Relaxed point defects in Sr2GeSiAs4 (C2/c)

Each is one defect in a periodic cell, named by the atoms that it adds and removes. Nearby atoms may have rearranged, and its site needn't be the most stable one. Unless it was free, the lattice is the bulk crystal's, which may come from another functional.

Sr in place of one As atom (As31Ge8Si8Sr17, charge +2, atomic moments summing to 0.5 μB), loosely relaxed in r2SCAN:
64
Lattice="0 -10.7783 0 -10.9245 0 -0.0245 2.6902 0 -14.2175" pbc="T T T"
Sr -2.512 -10.036 -13.685
As -3.761 -2.717 -13.489
As 1.691 -8.661 -13.363
As -0.188 -1.049 -13.272
Sr -4.785 -7.332 -13.008
Sr 1.955 -3.277 -12.605
Sr -0.608 -6.333 -12.482
Sr -6.257 -0.567 -12.484
Ge -7.704 -7.219 -12.122
Si -4.778 -4.324 -12.094
Si 0.69 -10.12 -11.87
Ge -2.039 -2.029 -11.872
As -3.476 -5.856 -10.797
As -3.514 -0.294 -10.766
As -0.9 -8.886 -10.652
As -6.123 -8.745 -10.7
As -0.534 -3.53 -10.7
As -6.321 -3.305 -10.726
As 1.885 -5.784 -10.628
As -8.905 -0.655 -10.54
Ge 0.582 -7.4 -9.355
Si -2.112 -4.626 -9.36
Ge -4.831 -1.881 -9.403
Si -7.557 -9.971 -9.312
Sr -6.373 -6.122 -8.907
Sr -3.354 -8.479 -8.766
Sr -0.926 -0.816 -8.845
Sr -8.695 -3.098 -8.603
As -1.065 -6.202 -7.965
As -3.22 -3.078 -7.987
As -8.688 -8.439 -7.911
As -6.372 -0.682 -7.921
As -7.107 -4.379 -6.287
As 0.324 -2.262 -6.318
As -2.202 -10.197 -6.227
As -5.14 -7.705 -6.221
Sr 0.19 -7.793 -5.648
Sr -4.839 -1.996 -5.515
Sr -7.415 -9.868 -5.351
Sr -1.942 -4.582 -5.393
Si -6.205 -6.053 -4.896
Ge -8.863 -3.282 -4.925
Si -0.734 -0.72 -4.902
Ge -3.587 -8.863 -4.701
As -10.151 -4.961 -3.673
As -4.747 -4.682 -3.651
As 0.634 -10.078 -3.612
As -7.848 -7.151 -3.598
As -7.39 -1.824 -3.621
As -2.199 -1.965 -3.547
As -2.08 -7.47 -3.425
As -4.81 -10.341 -3.126
Ge -6.337 -8.57 -2.305
Ge -0.609 -3.415 -2.338
Si -8.924 -0.641 -2.282
Si -3.508 -6.097 -2.23
Sr -7.553 -4.402 -1.837
Sr -1.842 -10.28 -1.701
Sr -10.467 -7.332 -1.57
Sr -4.143 -2.725 -1.345
As -8.055 -9.653 -0.88
As -1.916 -4.934 -0.857
As -9.998 -2.212 -0.864
As -5.125 -7.053 -0.748

Si in place of one As atom (As31Ge8Si9Sr16, charge -1), relaxed in r2SCAN:
64
Lattice="0 -10.7783 0 -10.9245 0 -0.0245 2.6902 0 -14.2175" pbc="T T T"
As 1.797 -8.543 -13.37
As -5.933 -6.203 -13.374
As -3.736 -3.077 -13.383
As -0.431 -0.852 -13.361
Sr -3.668 -8.52 -12.713
Sr 1.826 -3.183 -12.703
Sr -0.504 -6.294 -12.54
Sr -6.052 -0.817 -12.531
Si 0.665 -10.063 -11.972
Si -4.801 -4.663 -11.995
Ge -7.635 -7.257 -11.877
Ge -2.083 -1.99 -11.904
As -6.029 -8.868 -10.722
As -0.841 -8.847 -10.664
As -3.431 -6.041 -10.692
As -0.52 -3.545 -10.718
As -6.282 -3.441 -10.661
As -8.887 -0.671 -10.7
As -3.534 -0.339 -10.684
Si 1.927 -5.679 -10.614
Si -7.521 -10.074 -9.384
Ge 0.664 -7.324 -9.416
Si -2.051 -4.703 -9.364
Ge -4.808 -1.973 -9.386
Sr -6.379 -6.257 -8.891
Sr -0.857 -0.835 -8.917
Sr -3.255 -8.524 -8.667
Sr -8.673 -3.127 -8.666
As -8.69 -8.593 -7.975
As -3.132 -3.114 -7.984
As -0.991 -6.225 -7.919
As -6.403 -0.782 -7.931
As -1.824 -9.997 -6.318
As -5.052 -7.631 -6.272
As -7.271 -4.593 -6.317
As 0.401 -2.252 -6.269
Sr 0.472 -7.659 -5.617
Sr -4.979 -2.257 -5.62
Sr -7.36 -9.928 -5.396
Sr -1.897 -4.557 -5.379
Ge -3.406 -8.796 -4.863
Si -6.163 -6.084 -4.878
Ge -8.867 -3.397 -4.872
Si -0.699 -0.698 -4.873
As -4.724 -10.416 -3.572
As -7.681 -7.285 -3.558
As -1.924 -7.344 -3.571
As -10.185 -5.023 -3.588
As -4.795 -4.727 -3.56
As -7.385 -1.944 -3.585
As 0.662 -10.117 -3.546
As -2.211 -1.896 -3.542
Ge -6.151 -8.795 -2.336
Si -3.427 -6.111 -2.266
Ge -0.684 -3.407 -2.318
Si -8.89 -0.718 -2.274
Sr -2.22 -9.917 -1.67
Sr -7.668 -4.544 -1.692
Sr -10.039 -7.632 -1.5
Sr -4.57 -2.249 -1.493
As -7.772 -9.951 -0.883
As -4.536 -7.663 -0.873
As -2.308 -4.572 -0.871
As -9.969 -2.293 -0.883

Ge in place of one As atom (As31Ge9Si8Sr16, charge -1), relaxed in r2SCAN:
64
Lattice="0 -10.7783 0 -10.9245 0 -0.0245 2.6902 0 -14.2175" pbc="T T T"
As 1.803 -8.544 -13.37
As -5.907 -6.216 -13.385
As -3.731 -3.078 -13.385
As -0.445 -0.837 -13.36
Sr -3.659 -8.527 -12.715
Sr 1.803 -3.157 -12.716
Sr -0.501 -6.293 -12.535
Sr -6.05 -0.823 -12.535
Si 0.666 -10.059 -11.97
Si -4.794 -4.666 -12
Ge -7.608 -7.27 -11.889
Ge -2.085 -1.991 -11.899
As -6.016 -8.878 -10.72
As -0.848 -8.853 -10.665
As -3.43 -6.044 -10.693
As -0.52 -3.544 -10.709
As -6.28 -3.444 -10.667
As -8.886 -0.67 -10.702
As -3.543 -0.339 -10.686
Ge 1.922 -5.628 -10.61
Si -7.52 -10.073 -9.385
Ge 0.641 -7.332 -9.399
Si -2.054 -4.707 -9.36
Ge -4.81 -1.977 -9.389
Sr -6.38 -6.255 -8.892
Sr -0.864 -0.839 -8.919
Sr -3.268 -8.536 -8.668
Sr -8.653 -3.101 -8.654
As -8.69 -8.594 -7.976
As -3.137 -3.115 -7.982
As -1.022 -6.242 -7.908
As -6.393 -0.771 -7.93
As -1.82 -9.994 -6.32
As -5.056 -7.633 -6.272
As -7.277 -4.599 -6.317
As 0.398 -2.254 -6.269
Sr 0.477 -7.654 -5.617
Sr -4.983 -2.26 -5.618
Sr -7.361 -9.929 -5.393
Sr -1.9 -4.558 -5.376
Ge -3.405 -8.796 -4.865
Si -6.163 -6.084 -4.877
Ge -8.869 -3.398 -4.873
Si -0.7 -0.697 -4.874
As -4.723 -10.417 -3.572
As -7.679 -7.286 -3.555
As -1.925 -7.345 -3.573
As -10.185 -5.023 -3.588
As -4.795 -4.728 -3.56
As -7.387 -1.944 -3.586
As 0.662 -10.118 -3.547
As -2.21 -1.896 -3.542
Ge -6.149 -8.796 -2.334
Si -3.425 -6.11 -2.267
Ge -0.684 -3.409 -2.319
Si -8.89 -0.718 -2.274
Sr -2.216 -9.916 -1.672
Sr -7.664 -4.546 -1.694
Sr -10.039 -7.63 -1.5
Sr -4.566 -2.25 -1.493
As -7.773 -9.95 -0.882
As -4.531 -7.664 -0.874
As -2.306 -4.576 -0.87
As -9.969 -2.296 -0.885
